Relaxed structures: Fm-3m NdTe(100) on Fm-3m CaO(100)

5 cells of NdTe(100) on 9 of CaO(100), with [031] along [011]; the film is strained by +1.5% and +1.5% in the plane and −0.1% along its normal. The learned potential PET-MAD placed the film on the substrate, for up to three pairs of terminations. DFT then relaxed up to 6 Å on each side of the interface, with the rest of the substrate held and the rest of the film rigid, and the same atoms of each slab alone.

The interface (72 Ca, 20 Nd, 72 O and 20 Te atoms), relaxed in r2SCAN+rVV10:
184
Lattice="10.1675 0 0 0 10.1675 0 0 0 43.2" pbc="T T F"
Ca 1.696 1.692 6.627
Ca 5.085 1.692 6.627
Ca 8.474 1.692 6.627
Ca 1.696 5.081 6.627
Ca 5.085 5.081 6.627
Ca 8.474 5.081 6.627
Ca 1.696 8.47 6.627
Ca 5.085 8.47 6.627
Ca 8.474 8.47 6.627
O -0.001 3.386 6.658
O 3.389 3.386 6.658
O 6.778 3.386 6.658
O -0.001 6.775 6.658
O 3.389 6.775 6.658
O 6.778 6.775 6.658
O -0.001 10.165 6.658
O 3.389 10.165 6.658
O 6.778 10.165 6.658
O 1.694 1.694 9.003
O 5.083 1.694 9.003
O 8.472 1.694 9.003
Ca 0.001 3.388 8.993
Ca 3.39 3.388 8.993
Ca 6.779 3.388 8.993
O 1.694 5.084 9.003
O 5.083 5.084 9.003
O 8.472 5.084 9.003
Ca 0.001 6.777 8.993
Ca 3.39 6.777 8.993
Ca 6.779 6.777 8.993
O 1.694 8.473 9.003
O 5.083 8.473 9.003
O 8.472 8.473 9.003
Ca 0.001 10.166 8.993
Ca 3.39 10.166 8.993
Ca 6.779 10.166 8.993
O 0 0 11.385
O 3.389 0 11.385
O 6.778 0 11.385
Ca 1.695 1.695 11.385
Ca 5.084 1.695 11.385
Ca 8.473 1.695 11.385
O 0 3.389 11.385
O 3.389 3.389 11.385
O 6.778 3.389 11.385
Ca 1.695 5.084 11.385
Ca 5.084 5.084 11.385
Ca 8.473 5.084 11.385
O 0 6.778 11.385
O 3.389 6.778 11.385
O 6.778 6.778 11.385
Ca 1.695 8.473 11.385
Ca 5.084 8.473 11.385
Ca 8.473 8.473 11.385
Ca 0 0 13.781
Ca 3.389 0 13.781
Ca 6.778 0 13.781
O 1.695 1.695 13.781
O 5.084 1.695 13.781
O 8.473 1.695 13.781
Ca 0 3.389 13.781
Ca 3.389 3.389 13.781
Ca 6.778 3.389 13.781
O 1.695 5.084 13.781
O 5.084 5.084 13.781
O 8.473 5.084 13.781
Ca 0 6.778 13.781
Ca 3.389 6.778 13.781
Ca 6.778 6.778 13.781
O 1.695 8.473 13.781
O 5.084 8.473 13.781
O 8.473 8.473 13.781
O 0 0 16.178
O 3.389 0 16.178
O 6.778 0 16.178
Ca 1.695 1.695 16.178
Ca 5.084 1.695 16.178
Ca 8.473 1.695 16.178
O 0 3.389 16.178
O 3.389 3.389 16.178
O 6.778 3.389 16.178
Ca 1.695 5.084 16.178
Ca 5.084 5.084 16.178
Ca 8.473 5.084 16.178
O 0 6.778 16.178
O 3.389 6.778 16.178
O 6.778 6.778 16.178
Ca 1.695 8.473 16.178
Ca 5.084 8.473 16.178
Ca 8.473 8.473 16.178
Ca 0 0 18.574
Ca 3.389 0 18.574
Ca 6.778 0 18.574
O 1.695 1.695 18.574
O 5.084 1.695 18.574
O 8.473 1.695 18.574
Ca 0 3.389 18.574
Ca 3.389 3.389 18.574
Ca 6.778 3.389 18.574
O 1.695 5.084 18.574
O 5.084 5.084 18.574
O 8.473 5.084 18.574
Ca 0 6.778 18.574
Ca 3.389 6.778 18.574
Ca 6.778 6.778 18.574
O 1.695 8.473 18.574
O 5.084 8.473 18.574
O 8.473 8.473 18.574
Ca 1.69 1.693 20.948
Ca 8.463 1.706 20.919
Ca 1.704 5.073 20.919
Ca 8.477 5.086 20.948
O 6.784 6.799 20.947
O 3.383 10.147 20.947
O 6.816 0.032 20.998
O 10.125 0.04 20.989
Ca 5.087 1.682 20.971
O 0 3.389 21.004
O 3.379 3.419 20.988
O 6.788 3.36 20.988
Ca 5.08 5.096 20.971
O 0.042 6.738 20.989
O 3.351 6.747 20.998
Ca 1.682 8.457 20.975
Ca 5.084 8.473 20.96
Ca 8.485 8.489 20.975
O 1.688 1.699 23.172
O 8.479 5.08 23.172
O 5.083 8.473 23.243
O 5.061 1.627 23.259
O 5.105 5.152 23.259
Ca 6.825 6.81 23.298
O 1.631 8.46 23.269
O 8.536 8.486 23.27
Ca 3.342 10.136 23.298
Ca 3.448 3.287 23.387
Ca -0.001 3.389 23.426
Ca 6.718 3.492 23.387
Ca 3.447 6.809 23.436
Ca 10.121 6.78 23.405
Ca 6.72 10.138 23.436
Ca 0.046 10.166 23.404
O 8.398 1.853 23.973
O 1.768 4.927 23.973
Nd 8.301 2.13 26.329
Nd 1.863 4.651 26.329
Te 1.171 1.369 26.441
Te 8.991 5.415 26.442
Te 5.082 3.391 26.483
Te 3.062 7.582 26.55
Te 7.101 9.369 26.552
Nd 10.166 8.476 26.884
Nd 4.176 0.409 26.958
Nd 5.984 6.374 26.958
Nd 1.029 1.299 29.635
Nd 9.131 5.483 29.637
Te 8.147 2.374 29.726
Nd 5.08 3.392 29.698
Te 2.013 4.409 29.726
Nd 3.057 7.494 29.724
Nd 7.103 9.458 29.726
Te 10.164 8.475 29.922
Te 4.074 0.353 29.955
Te 6.086 6.431 29.955
Te 1.013 1.359 32.887
Te 5.08 3.392 32.887
Te 9.147 5.426 32.887
Te 3.046 7.459 32.887
Te 7.113 9.492 32.887
Nd 4.064 0.341 33.048
Nd 8.132 2.374 33.048
Nd 2.031 4.408 33.048
Nd 6.098 6.441 33.048
Nd 10.165 8.475 33.048
Nd 1.019 1.363 35.968
Nd 5.086 3.396 35.968
Nd 9.153 5.429 35.968
Nd 3.053 7.463 35.968
Nd 7.12 9.497 35.968
Te 4.07 0.345 36.393
Te 8.137 2.379 36.393
Te 2.036 4.412 36.393
Te 6.103 6.446 36.393
Te 0.003 8.479 36.393

The strained slab of Fm-3m NdTe(100) alone (20 Nd and 20 Te atoms), relaxed in r2SCAN+rVV10:
40
Lattice="10.1675 0 0 0 10.1675 0 0 0 24" pbc="T T F"
Te 0.997 1.372 7.038
Te 5.064 3.406 7.038
Te 9.132 5.439 7.038
Te 3.031 7.473 7.038
Te 7.098 9.506 7.038
Nd 4.048 0.356 7.52
Nd 8.115 2.389 7.52
Nd 2.014 4.423 7.52
Nd 6.081 6.456 7.52
Nd 10.148 8.49 7.52
Nd 0.996 1.37 10.271
Nd 5.063 3.404 10.271
Nd 9.13 5.437 10.271
Nd 3.03 7.471 10.271
Nd 7.097 9.505 10.271
Te 4.046 0.354 10.556
Te 8.114 2.387 10.556
Te 2.013 4.421 10.556
Te 6.08 6.454 10.556
Te 10.147 8.488 10.556
Te 0.995 1.374 13.542
Te 5.062 3.407 13.542
Te 9.129 5.441 13.542
Te 3.028 7.474 13.542
Te 7.095 9.508 13.542
Nd 4.047 0.356 13.704
Nd 8.114 2.39 13.704
Nd 2.013 4.423 13.704
Nd 6.08 6.457 13.704
Nd 10.147 8.49 13.704
Nd 1.002 1.378 16.624
Nd 5.069 3.411 16.624
Nd 9.136 5.445 16.624
Nd 3.035 7.478 16.624
Nd 7.102 9.512 16.624
Te 4.052 0.36 17.048
Te 8.119 2.394 17.048
Te 2.018 4.427 17.048
Te 6.085 6.461 17.048
Te 10.152 8.494 17.048
